Relaxed structures from a DFT study of interstitial H in amorphous InGaZnO4 of low density (5.53 g/cm³)

They can include metastable forms and reference structures, such as a clean host or a free molecule. Learned potentials proposed many of the starting structures, and made any amorphous part.

A periodic cell (24 Ga, 1 H, 24 In, 96 O and 24 Zn atoms, charge +1), relaxed in r2SCAN:
169
Lattice="13.157 0 0 0 13.157 0 0 0 13.157" pbc="T T T"
O 10.47 9.814 0.108
Zn 3.613 12.911 0.31
Zn 0.405 13.073 0.334
O 8.798 4.845 0.383
In 4.909 8.452 0.402
Zn 5.009 2.842 0.604
O 2.581 4.774 0.6
Ga 9.517 13.131 0.588
O 3.395 1.639 0.652
O 6.477 1.626 0.652
In 2.263 10.181 0.716
In 7.95 3.033 0.873
O 10.789 6.881 0.906
In 6.318 11.566 0.911
Zn 9.444 8.333 0.995
In 6.945 6.167 1.138
Ga 12.033 10.202 1.052
O 3.206 8.499 1.509
O 4.179 11.487 1.511
O 12.45 11.942 1.503
O 0.719 6.397 1.594
O 5.96 4.333 1.656
In 10.531 4.745 1.679
Ga 0.069 2.433 1.798
O 11.513 2.85 2.021
O 5.917 7.796 2.206
O 9.74 0.181 2.337
O 0.994 0.889 2.331
Ga 1.966 5.287 2.338
Zn 12.278 7.17 2.306
Zn 2.684 1.948 2.447
O 11.929 9.105 2.573
O 1.563 10.698 2.624
O 1.366 3.508 2.7
O 8.23 6.304 2.719
O 8.938 3.442 2.771
O 9.021 9.026 2.812
O 7.122 11.51 2.773
Zn 10.235 1.894 3.113
O 3.58 5.788 3.136
O 4.238 2.825 3.237
Ga 4.937 4.531 3.21
O 11.52 5.586 3.33
Zn 3.548 11.821 3.349
In 0.341 12.282 3.312
In 4.046 7.979 3.353
Zn 8.929 12.08 3.529
In 7.468 8.022 3.762
Ga 10.551 9.397 3.773
O 4.777 0.111 3.995
O 2.032 7.939 4.127
In 8.184 4.928 4.227
Ga 1.835 9.771 4.21
Ga 6.334 12.342 4.205
O 3.681 10.054 4.293
O 2.089 12.542 4.508
O 10.181 11.037 4.587
Ga 4.603 1.794 4.74
O 5.982 4.972 4.678
H 11.268 12.393 4.659
O 7.86 0.041 4.782
Zn 1.53 3.302 4.832
Ga 12.324 4.813 4.783
O 1.062 5.231 4.806
O 12.116 12.874 4.846
O 5.617 8.196 4.873
O 10.325 1.691 4.999
O 12.788 3.008 5.219
O 0.451 10.381 5.212
O 10.997 8.517 5.327
O 8.242 6.82 5.362
O 2.859 2.059 5.45
Ga 1.866 6.761 5.52
O 6.294 11.179 5.601
In 8.383 1.797 5.679
O 6.026 2.181 5.757
Zn 5.412 6.543 5.78
Zn 4.951 9.879 5.756
Ga 11.913 1.506 5.946
O 8.338 3.838 5.948
Ga 2.181 0.415 5.98
Zn 12.71 8.944 6.13
O 11.544 5.624 6.22
O 3.509 6.441 6.287
Zn 13.027 11.809 6.399
In 9.974 7.035 6.465
Zn 10.108 10.447 6.46
O 0.688 7.551 6.676
O 0.48 0.475 6.77
In 6.43 3.923 6.804
Zn 7.196 12.291 6.865
O 8.174 0.863 7.516
O 11.918 10.574 7.471
O 5.916 5.851 7.593
O 4.406 10.253 7.613
O 3 13.12 7.586
O 11.207 1.467 7.694
O 9.632 8.856 7.655
O 8.711 11.314 7.661
In 12.981 5.956 7.76
O 6.888 8.548 8.02
O 8.952 6.005 8.148
In 3.614 6.048 8.32
Ga 4.299 11.994 8.272
O 5.913 12.846 8.28
Zn 9.613 13.108 8.349
Ga 7.307 6.754 8.469
O 6.621 3.025 8.629
O 1.601 5.635 8.633
O 11.511 7.169 8.609
Ga 8.276 9.76 8.562
O 0.691 2.656 8.697
Ga 12 2.704 8.813
O 11.686 4.512 8.822
Ga 5.236 9.108 8.772
In 1.481 0.78 8.909
Ga 6.892 1.191 8.928
Zn 11.153 8.999 8.877
Ga 10.44 5.785 9.223
Zn 12.227 11.525 9.222
O 3.838 4.288 9.346
O 4.022 7.849 9.391
Zn 1.852 3.975 9.577
O 0.68 12.27 9.745
O 10.575 12.353 9.8
O 3.71 11.773 10.046
O 8.24 0.722 10.229
O 6.1 9.906 10.153
In 5.488 3.546 10.345
O 7.141 6.872 10.295
O 8.875 9.678 10.344
O 5.699 1.437 10.513
O 1.468 9.308 10.513
O 11.805 9.871 10.476
O 2.579 1.436 10.632
O 11.536 2.306 10.565
Zn 4.151 0.384 10.779
Zn 1.919 11.284 10.814
Ga 2.93 8.249 10.863
O 10.052 5.985 10.998
In 10.154 0.943 11.07
O 1.069 4.09 11.404
In 7.343 8.712 11.405
Zn 4.97 10.836 11.392
Ga 13.087 8.949 11.458
In 10.162 10.906 11.484
In 8.116 5.558 11.624
O 7.056 3.848 11.67
O 2.677 6.646 11.738
O 12.733 7.156 11.694
Zn 12.478 3.218 11.918
In 7.066 0.727 12.003
O 4.244 3.721 12.11
O 3.653 9.473 12.091
In 2.303 2.658 12.309
O 5.253 12.553 12.335
Ga 11.223 6.324 12.367
O 10.803 12.653 12.488
Ga 3.878 5.477 12.601
In 0.912 5.808 12.701
O 1.945 12.027 12.75
O 9.123 1.628 12.874
O 5.35 6.516 12.855
O 8.088 7.456 12.921
O 6.315 9.81 12.914
O 11.997 4.747 13.003
O 8.056 12.21 13.001
O 0.359 1.933 13.132
O 0.291 9.61 13.147

A periodic cell (24 Ga, 1 H, 24 In, 96 O and 24 Zn atoms, charge +1), relaxed in HSE06:
169
Lattice="13.157 0 0 0 13.157 0 0 0 13.157" pbc="T T T"
O 10.465 9.79 0.089
Zn 0.386 13.052 0.142
Zn 3.615 12.909 0.303
O 8.888 4.799 0.376
In 4.895 8.465 0.389
Zn 5.057 2.896 0.549
O 3.446 1.657 0.624
O 2.583 4.846 0.645
Ga 9.499 13.088 0.589
O 6.504 1.67 0.668
In 2.225 10.17 0.758
In 8.005 3.027 0.88
O 10.792 6.881 0.895
Zn 9.432 8.307 0.97
Ga 12.036 10.191 1.013
In 6.299 11.535 0.957
In 6.888 6.158 1.132
O 12.522 11.932 1.339
O 3.226 8.534 1.505
O 4.175 11.507 1.521
O 0.717 6.456 1.59
O 5.926 4.342 1.675
In 10.586 4.721 1.674
Ga 0.106 2.4 1.752
O 11.558 2.832 1.984
O 5.92 7.809 2.202
O 9.833 0.128 2.314
O 1.07 0.917 2.34
Zn 12.263 7.218 2.272
Zn 2.745 2 2.398
Ga 1.931 5.356 2.415
O 1.364 3.517 2.602
O 11.863 9.153 2.561
O 8.157 6.188 2.71
O 1.482 10.574 2.67
O 9.014 3.402 2.764
O 8.965 8.939 2.787
O 7.091 11.733 2.804
Zn 10.299 1.844 3.085
O 3.603 5.879 3.134
In 0.409 12.283 3.135
Ga 4.923 4.593 3.229
O 11.518 5.628 3.308
In 4.09 8.05 3.346
O 4.088 2.98 3.396
Zn 3.688 11.898 3.387
Zn 8.905 12.193 3.578
In 7.477 7.895 3.755
Ga 10.462 9.363 3.751
O 4.757 0.328 3.873
In 8.182 4.806 4.216
O 2.164 8.05 4.215
O 3.813 10.115 4.24
Ga 6.38 12.71 4.189
Ga 1.965 9.908 4.34
H 11.29 11.952 4.418
O 1.15 5.323 4.508
O 2.09 12.386 4.518
O 9.971 10.934 4.608
O 12.147 12.393 4.588
O 7.94 0.353 4.734
Zn 1.542 3.33 4.665
O 6.026 4.932 4.677
Ga 12.389 4.944 4.748
Ga 4.432 1.88 4.843
O 10.629 1.507 4.945
O 5.687 8.197 4.903
O 12.86 3.194 5.242
O 11.043 8.43 5.231
O 8.308 6.705 5.324
O 2.652 1.978 5.426
Ga 2.002 6.719 5.441
O 6.131 11.521 5.548
O 0.731 10.208 5.618
Zn 5.098 9.957 5.693
Zn 5.484 6.507 5.788
Zn 12.811 8.69 5.824
Ga 2.027 0.335 5.946
O 8.315 3.666 5.915
In 8.907 1.718 5.982
Ga 12.084 1.718 6.05
O 5.638 2.121 6.096
O 11.596 5.647 6.232
O 3.58 6.318 6.272
Zn 12.879 11.706 6.274
In 9.996 7.023 6.441
Zn 9.969 10.518 6.49
O 0.283 0.471 6.622
O 0.75 7.375 6.582
In 6.439 3.806 6.821
Zn 6.987 12.391 6.944
O 11.7 10.771 7.532
O 8.111 0.78 7.609
O 11.096 1.92 7.587
O 5.969 5.756 7.584
O 9.619 8.859 7.583
O 4.5 10.279 7.576
O 2.816 13.041 7.579
O 8.423 11.196 7.695
In 13.014 5.976 7.807
O 6.854 8.44 8.033
O 9.012 6.045 8.162
In 3.634 6.002 8.304
Ga 4.201 11.988 8.251
O 5.765 12.935 8.401
Ga 7.312 6.656 8.492
O 1.637 5.605 8.633
O 11.572 7.265 8.582
Ga 8.237 9.601 8.579
O 0.659 2.633 8.749
O 6.731 3.083 8.726
Zn 11.269 9.12 8.695
Zn 9.102 12.708 8.721
Ga 5.218 9.078 8.752
Ga 11.968 2.84 8.873
In 1.491 0.8 8.994
Ga 6.817 1.255 8.998
O 11.761 4.653 8.972
Zn 12.199 11.632 9.226
Ga 10.487 5.928 9.258
O 3.988 7.831 9.339
O 3.874 4.273 9.352
Zn 1.873 3.97 9.597
O 10.521 12.343 9.87
O 0.619 12.356 9.863
O 3.669 11.765 10.032
O 6.064 9.832 10.163
O 8.192 0.63 10.264
O 7.17 6.824 10.311
In 5.518 3.611 10.389
O 8.834 9.652 10.356
O 11.821 9.876 10.44
O 1.469 9.299 10.478
O 2.629 1.44 10.644
O 5.713 1.508 10.603
O 11.481 2.339 10.59
Zn 4.202 0.367 10.75
Ga 2.927 8.239 10.839
Zn 1.901 11.257 10.804
O 10.066 6.07 11.02
In 10.141 0.943 11.092
O 1.101 4.084 11.432
In 7.316 8.675 11.417
Ga 13.088 8.936 11.418
Zn 4.955 10.819 11.382
In 10.195 10.843 11.47
In 8.172 5.558 11.663
O 2.667 6.652 11.724
O 12.761 7.147 11.687
O 7.032 3.917 11.754
Zn 12.504 3.223 11.919
In 7.043 0.693 12.064
O 4.227 3.772 12.114
O 3.653 9.451 12.065
In 2.338 2.664 12.308
O 5.246 12.534 12.321
Ga 11.261 6.33 12.375
O 10.757 12.621 12.473
Ga 3.853 5.514 12.63
In 0.931 5.819 12.731
O 1.973 11.986 12.742
O 9.104 1.59 12.868
O 5.33 6.542 12.858
O 8.053 7.423 12.932
O 6.319 9.804 12.932
O 12.033 4.757 13.005
O 0.388 1.892 13.086
O 0.292 9.577 13.118
O 8.008 12.203 13.057

A periodic cell (24 Ga, 24 In, 96 O and 24 Zn atoms), relaxed in r2SCAN:
168
Lattice="13.157 0 0 0 13.157 0 0 0 13.157" pbc="T T T"
O 10.488 9.816 0.085
O 8.803 4.875 0.371
In 4.893 8.464 0.425
Zn 3.643 12.92 0.363
Zn 0.445 13.071 0.413
Zn 5 2.852 0.644
O 2.585 4.78 0.635
Ga 9.514 13.118 0.598
O 3.399 1.649 0.691
O 6.479 1.649 0.657
In 7.951 3.057 0.819
In 2.248 10.207 0.768
O 10.793 6.871 0.895
Zn 9.463 8.338 0.967
In 6.337 11.553 0.971
In 6.935 6.177 1.14
Ga 12.028 10.233 1.066
O 3.19 8.519 1.536
O 12.43 11.964 1.545
O 0.713 6.399 1.606
O 4.208 11.487 1.557
O 5.919 4.362 1.668
In 10.522 4.756 1.682
Ga 0.057 2.44 1.798
O 11.501 2.864 2.01
O 5.897 7.801 2.222
O 9.714 0.193 2.344
O 0.982 0.889 2.326
Zn 12.274 7.18 2.308
Ga 1.944 5.29 2.379
Zn 2.664 1.947 2.482
O 11.919 9.1 2.555
O 1.543 10.782 2.648
O 1.347 3.508 2.717
O 8.901 3.477 2.731
O 8.201 6.296 2.73
O 9.026 8.976 2.778
O 7.175 11.511 2.818
Zn 10.177 1.916 3.061
Ga 4.907 4.555 3.227
O 3.558 5.819 3.162
O 4.209 2.849 3.273
O 11.517 5.597 3.328
In 4.028 8.013 3.383
Zn 3.546 11.862 3.38
In 0.255 12.347 3.423
Zn 9.039 12.114 3.625
In 7.462 8.034 3.757
Ga 10.542 9.335 3.774
O 4.825 0.142 3.975
O 2.009 7.99 4.146
In 8.151 4.925 4.235
Ga 1.812 9.833 4.218
Ga 6.372 12.357 4.224
O 3.668 10.076 4.316
O 2.119 12.567 4.542
O 10.102 10.899 4.62
O 5.952 4.985 4.696
O 7.896 0.039 4.848
Ga 4.579 1.794 4.764
Ga 12.326 4.834 4.781
O 1.077 5.252 4.784
O 10.225 1.947 4.947
Zn 1.521 3.287 4.862
O 5.618 8.229 4.885
O 12.194 13.085 4.94
O 12.784 3.051 5.242
O 0.39 10.431 5.176
O 11.071 8.397 5.266
O 8.222 6.834 5.366
O 2.843 2.041 5.482
Ga 1.866 6.785 5.519
In 8.33 1.842 5.707
O 6.259 11.237 5.65
Ga 11.801 1.539 5.796
O 6.006 2.191 5.782
Zn 5.422 6.571 5.788
Zn 4.942 9.909 5.776
O 8.278 3.888 5.987
Ga 2.229 0.361 6.069
Zn 12.724 8.962 6.099
O 11.551 5.623 6.231
O 3.512 6.471 6.293
In 9.976 7.029 6.439
Zn 12.9 11.892 6.352
Zn 10.132 10.484 6.472
O 0.695 7.567 6.689
In 6.378 3.936 6.842
Zn 7.255 12.301 6.889
O 0.654 0.307 7.023
O 8.223 0.896 7.547
O 11.935 10.558 7.497
O 3.203 0.051 7.635
O 11.238 1.463 7.612
O 5.917 5.882 7.608
O 9.672 8.854 7.628
O 4.428 10.252 7.648
O 8.766 11.333 7.684
In 12.995 5.956 7.759
O 6.919 8.569 8.041
O 8.976 6.021 8.149
Zn 9.733 0.007 8.289
In 3.618 6.06 8.327
Ga 4.388 11.994 8.319
O 6.031 12.786 8.378
Ga 7.331 6.768 8.47
O 1.614 5.621 8.63
Ga 8.334 9.763 8.555
O 0.725 2.628 8.734
O 6.631 3.021 8.654
O 11.558 7.162 8.661
Ga 12.041 2.676 8.765
O 11.702 4.491 8.798
Zn 11.24 9.009 8.815
Ga 5.256 9.102 8.797
In 1.548 0.735 8.951
Ga 6.942 1.186 8.968
Ga 10.468 5.774 9.215
Zn 12.303 11.543 9.221
O 3.862 4.291 9.339
O 4.032 7.846 9.412
Zn 1.875 3.957 9.577
O 10.625 12.378 9.778
O 0.679 12.309 9.917
O 3.733 11.77 10.079
O 6.078 9.891 10.2
O 8.259 0.737 10.278
O 7.154 6.885 10.295
O 8.874 9.692 10.349
In 5.489 3.535 10.371
O 5.717 1.436 10.54
O 11.539 2.31 10.527
O 1.481 9.304 10.528
O 11.831 9.868 10.46
O 2.625 1.456 10.661
Zn 4.172 0.378 10.819
Ga 2.94 8.249 10.886
Zn 1.948 11.273 10.874
O 10.068 5.965 10.99
In 10.179 0.942 11.077
O 1.095 4.096 11.41
In 7.347 8.73 11.421
Zn 4.972 10.84 11.44
In 10.204 10.904 11.448
Ga 13.095 8.959 11.473
In 8.125 5.577 11.619
O 7.059 3.867 11.695
O 12.749 7.166 11.718
O 2.683 6.647 11.761
Zn 12.498 3.213 11.881
In 7.07 0.709 12.03
O 4.246 3.729 12.131
O 3.646 9.479 12.118
In 2.307 2.656 12.336
Ga 11.238 6.314 12.358
O 5.262 12.555 12.375
O 10.789 12.639 12.489
Ga 3.879 5.48 12.633
In 0.917 5.801 12.72
O 1.981 12.041 12.804
O 9.143 1.627 12.89
O 5.346 6.534 12.863
O 8.088 7.463 12.918
O 12.013 4.738 12.987
O 6.318 9.812 12.95
O 8.043 12.209 13.035
O 0.362 1.944 13.135
O 0.292 9.647 13.154

A periodic cell (24 Ga, 1 H, 24 In, 96 O and 24 Zn atoms, net moment 1 μB), relaxed in r2SCAN:
169
Lattice="13.157 0 0 0 13.157 0 0 0 13.157" pbc="T T T"
O 10.495 9.79 0.064
O 7.954 12.249 0.059
Zn 3.582 12.942 0.29
Zn 0.407 13.108 0.348
O 8.809 4.876 0.379
In 4.84 8.45 0.395
O 3.372 1.668 0.644
Zn 4.981 2.88 0.624
O 2.57 4.798 0.577
O 6.455 1.687 0.688
Ga 9.492 13.113 0.681
In 7.951 3.069 0.847
In 2.232 10.233 0.76
O 10.808 6.901 0.892
Zn 9.458 8.35 0.985
In 6.234 11.478 0.999
In 6.904 6.195 1.143
Ga 12.026 10.23 1.053
O 3.151 8.511 1.518
O 4.043 11.493 1.487
O 12.43 11.979 1.472
O 0.702 6.401 1.585
O 5.922 4.372 1.666
In 10.53 4.83 1.678
Ga 0.073 2.477 1.788
O 11.538 2.966 2.013
O 5.852 7.795 2.188
O 0.981 0.921 2.305
Ga 1.97 5.305 2.307
Zn 12.296 7.225 2.339
O 9.899 0.272 2.375
Zn 2.676 1.951 2.458
O 11.909 9.139 2.568
O 1.422 10.668 2.633
O 1.383 3.534 2.703
O 8.171 6.362 2.725
O 8.923 3.538 2.761
O 9.063 8.991 2.792
O 6.667 10.915 2.876
Zn 10.216 2.059 3.067
O 4.277 2.776 3.219
Ga 4.911 4.517 3.232
O 3.556 5.782 3.155
O 11.537 5.632 3.338
In 0.302 12.328 3.326
In 4.015 8.006 3.362
Zn 3.683 11.838 3.387
In 7.419 8.16 3.711
Ga 10.543 9.347 3.824
O 4.999 0.018 4.004
O 2.006 7.958 4.142
In 8.144 5.001 4.243
Ga 1.809 9.808 4.214
Ga 6.595 12.155 4.179
Zn 9.957 12.676 4.158
O 3.658 10.064 4.302
O 2.15 12.556 4.442
O 8.039 0.002 4.631
Ga 4.644 1.684 4.692
O 5.944 4.957 4.709
Zn 1.525 3.283 4.837
Ga 12.316 4.829 4.788
O 10.121 10.863 4.761
O 12.097 12.971 4.789
O 10.232 1.595 4.946
O 1.051 5.213 4.907
O 5.6 8.225 4.865
O 12.755 2.994 5.135
O 11.134 8.296 5.211
O 0.46 10.402 5.263
O 2.877 2.007 5.392
O 8.199 6.884 5.351
Ga 1.863 6.777 5.536
In 8.264 1.768 5.646
Zn 4.978 9.936 5.726
O 6.386 11.181 5.714
Ga 11.912 1.464 5.826
O 6.022 2.143 5.761
Zn 5.437 6.573 5.779
O 8.3 3.821 5.917
Ga 2.171 0.37 5.959
Zn 12.703 8.949 6.115
O 11.497 5.549 6.25
O 3.521 6.48 6.285
Zn 12.855 11.856 6.293
In 9.967 7.053 6.425
O 0.688 7.557 6.701
Zn 10.045 10.671 6.652
H 10.475 12.396 6.718
O 0.504 0.447 6.798
In 6.4 3.901 6.802
Zn 7.138 12.281 7.025
O 8.166 0.842 7.53
O 11.961 10.533 7.519
O 11.212 1.547 7.607
O 5.902 5.824 7.587
O 9.648 8.921 7.584
O 4.415 10.265 7.606
O 3.018 13.12 7.569
In 12.972 5.945 7.737
O 8.586 11.302 7.863
O 6.87 8.497 8.021
O 8.952 6.029 8.133
Zn 9.792 0.039 8.183
In 3.602 6.054 8.309
Ga 4.276 11.989 8.29
O 5.868 12.883 8.382
Ga 7.286 6.711 8.472
O 6.63 3.016 8.64
O 1.596 5.619 8.611
O 11.503 7.177 8.578
Ga 8.253 9.67 8.604
O 0.683 2.663 8.686
Ga 11.997 2.72 8.797
Zn 11.22 9.017 8.8
Ga 5.227 9.104 8.759
In 1.476 0.777 8.87
O 11.694 4.529 8.872
Ga 6.912 1.191 9.001
Ga 10.436 5.808 9.21
Zn 12.257 11.55 9.226
O 3.849 4.297 9.338
O 4.007 7.856 9.383
Zn 1.861 3.966 9.562
O 0.673 12.32 9.802
O 10.586 12.4 9.753
O 6.104 9.901 10.134
O 3.697 11.768 10.062
O 8.195 0.709 10.316
O 7.112 6.844 10.296
In 5.493 3.557 10.359
O 8.881 9.584 10.371
O 11.813 9.883 10.443
O 11.505 2.287 10.542
O 1.45 9.328 10.484
O 2.589 1.461 10.59
O 5.692 1.463 10.574
Zn 4.151 0.388 10.768
Ga 2.905 8.269 10.848
Zn 1.906 11.297 10.837
O 10.04 6.031 10.982
In 10.118 0.927 11.09
O 1.067 4.096 11.38
In 7.301 8.685 11.417
Zn 4.97 10.829 11.396
In 10.173 10.869 11.434
Ga 13.083 8.977 11.456
In 8.122 5.576 11.637
O 7.06 3.867 11.688
O 2.654 6.659 11.713
O 12.734 7.183 11.67
Zn 12.461 3.232 11.875
In 7.025 0.7 12.089
O 4.232 3.736 12.102
O 3.619 9.485 12.079
In 2.291 2.658 12.282
Ga 11.224 6.359 12.343
O 5.231 12.541 12.36
O 10.679 12.602 12.484
Ga 3.86 5.493 12.569
In 0.891 5.815 12.683
O 1.917 12.061 12.738
O 5.33 6.534 12.825
O 9.119 1.612 12.928
O 12 4.776 12.95
O 8.075 7.46 12.931
O 6.256 9.797 12.884
O 0.34 1.968 13.117
O 0.286 9.639 13.136

A periodic cell (24 Ga, 1 H, 24 In, 96 O and 24 Zn atoms, net moment 1 μB), relaxed in HSE06:
169
Lattice="13.157 0 0 0 13.157 0 0 0 13.157" pbc="T T T"
O 7.939 12.247 0.011
O 10.505 9.782 0.1
Zn 3.564 12.933 0.275
Zn 0.387 13.096 0.304
O 8.847 4.852 0.367
In 4.829 8.441 0.366
O 3.387 1.669 0.621
Zn 4.994 2.887 0.59
O 2.576 4.803 0.558
O 6.471 1.699 0.651
Ga 9.454 13.105 0.669
In 7.957 3.074 0.829
In 2.228 10.23 0.76
O 10.801 6.885 0.909
In 6.211 11.475 0.945
Zn 9.444 8.329 0.985
In 6.873 6.192 1.124
Ga 12.049 10.213 1.07
O 3.16 8.523 1.5
O 4.026 11.493 1.472
O 12.437 11.972 1.452
O 0.715 6.4 1.573
O 5.912 4.368 1.651
In 10.542 4.806 1.686
Ga 0.086 2.468 1.793
O 11.55 2.946 2.024
O 5.847 7.797 2.161
O 1.007 0.927 2.307
Ga 1.983 5.305 2.286
Zn 12.296 7.206 2.317
O 9.843 0.284 2.358
Zn 2.702 1.967 2.427
O 11.893 9.127 2.583
O 1.388 10.629 2.628
O 1.399 3.536 2.678
O 8.927 3.515 2.746
O 8.123 6.301 2.713
O 9.021 8.954 2.793
O 6.735 11.028 2.798
Zn 10.211 2.046 3.081
O 3.562 5.784 3.14
Ga 4.912 4.518 3.22
O 4.258 2.796 3.26
O 11.543 5.619 3.343
In 4.023 8.004 3.33
In 0.334 12.331 3.267
Zn 3.708 11.846 3.382
In 7.414 8.07 3.7
Ga 10.496 9.364 3.786
O 4.991 0.06 3.96
Ga 6.591 12.218 4.12
Zn 9.92 12.665 4.122
In 8.126 4.931 4.218
O 2.042 7.965 4.151
Ga 1.842 9.82 4.215
O 3.682 10.061 4.258
O 2.134 12.495 4.452
O 8.036 0.021 4.668
Ga 4.639 1.694 4.714
O 5.953 4.922 4.696
O 10.146 10.883 4.738
O 12.121 12.93 4.711
Zn 1.568 3.299 4.808
Ga 12.349 4.848 4.789
O 5.605 8.19 4.838
O 1.078 5.214 4.875
O 10.284 1.553 4.979
O 12.79 3.01 5.102
O 11.029 8.335 5.229
O 8.195 6.808 5.33
O 0.511 10.325 5.329
O 2.858 1.972 5.396
Ga 1.92 6.75 5.512
O 6.323 11.206 5.616
Ga 12.034 1.431 5.696
In 8.33 1.728 5.735
Zn 4.984 9.902 5.695
O 6.012 2.107 5.802
Zn 5.463 6.543 5.771
Ga 2.123 0.35 5.94
O 8.303 3.772 5.908
Zn 12.728 8.796 5.908
Zn 12.808 11.792 6.224
O 11.552 5.596 6.256
O 3.553 6.436 6.281
In 9.936 6.985 6.402
Zn 9.99 10.453 6.558
O 0.425 0.459 6.738
O 0.731 7.532 6.66
In 6.401 3.877 6.779
Zn 7.029 12.276 6.946
O 11.785 10.696 7.521
O 8.115 0.763 7.572
O 11.307 1.753 7.571
O 5.931 5.786 7.577
O 9.628 8.801 7.638
O 4.423 10.242 7.58
O 2.938 13.071 7.556
In 13.007 6.004 7.764
O 8.482 11.163 7.757
H 11.134 0.902 7.988
O 6.848 8.437 8.012
O 8.993 6.014 8.148
In 3.626 6.044 8.298
Ga 4.221 11.952 8.266
O 5.799 12.879 8.355
Ga 7.303 6.662 8.475
O 6.619 3.029 8.632
O 1.628 5.603 8.583
Ga 8.233 9.569 8.613
O 0.738 2.661 8.703
O 11.602 7.228 8.67
Ga 5.217 9.075 8.741
Zn 11.272 9.07 8.735
Zn 9.045 12.685 8.776
In 1.504 0.777 8.892
Ga 12.097 2.855 8.894
O 11.729 4.61 8.885
Ga 6.81 1.215 8.957
Ga 10.474 5.894 9.24
Zn 12.235 11.578 9.223
O 3.885 4.311 9.343
O 3.986 7.846 9.361
Zn 1.915 3.986 9.579
O 0.646 12.353 9.804
O 10.594 12.45 9.809
O 3.67 11.758 10.038
O 6.094 9.873 10.109
O 8.183 0.619 10.269
O 7.162 6.849 10.293
In 5.516 3.578 10.364
O 8.847 9.667 10.385
O 11.812 9.901 10.446
O 1.434 9.32 10.47
O 2.609 1.451 10.593
O 5.709 1.471 10.564
O 11.506 2.313 10.554
Zn 4.168 0.371 10.75
Ga 2.889 8.26 10.828
Zn 1.881 11.291 10.822
O 10.058 6.039 11.005
In 10.127 0.957 11.129
O 1.077 4.084 11.384
In 7.303 8.69 11.415
Zn 4.949 10.803 11.363
Ga 13.076 8.972 11.45
In 10.207 10.846 11.492
In 8.146 5.583 11.648
O 7.077 3.887 11.672
O 2.642 6.65 11.691
O 12.737 7.185 11.703
Zn 12.478 3.225 11.925
In 7.009 0.683 12.076
O 4.231 3.739 12.081
O 3.606 9.467 12.057
In 2.303 2.651 12.273
O 5.213 12.534 12.324
Ga 11.235 6.353 12.368
Ga 3.852 5.493 12.541
O 10.67 12.612 12.499
In 0.901 5.815 12.679
O 1.905 12.046 12.727
O 5.314 6.534 12.808
O 9.088 1.603 12.887
O 8.058 7.452 12.928
O 6.233 9.791 12.857
O 12.017 4.777 12.971
O 0.352 1.957 13.122
O 0.288 9.635 13.131
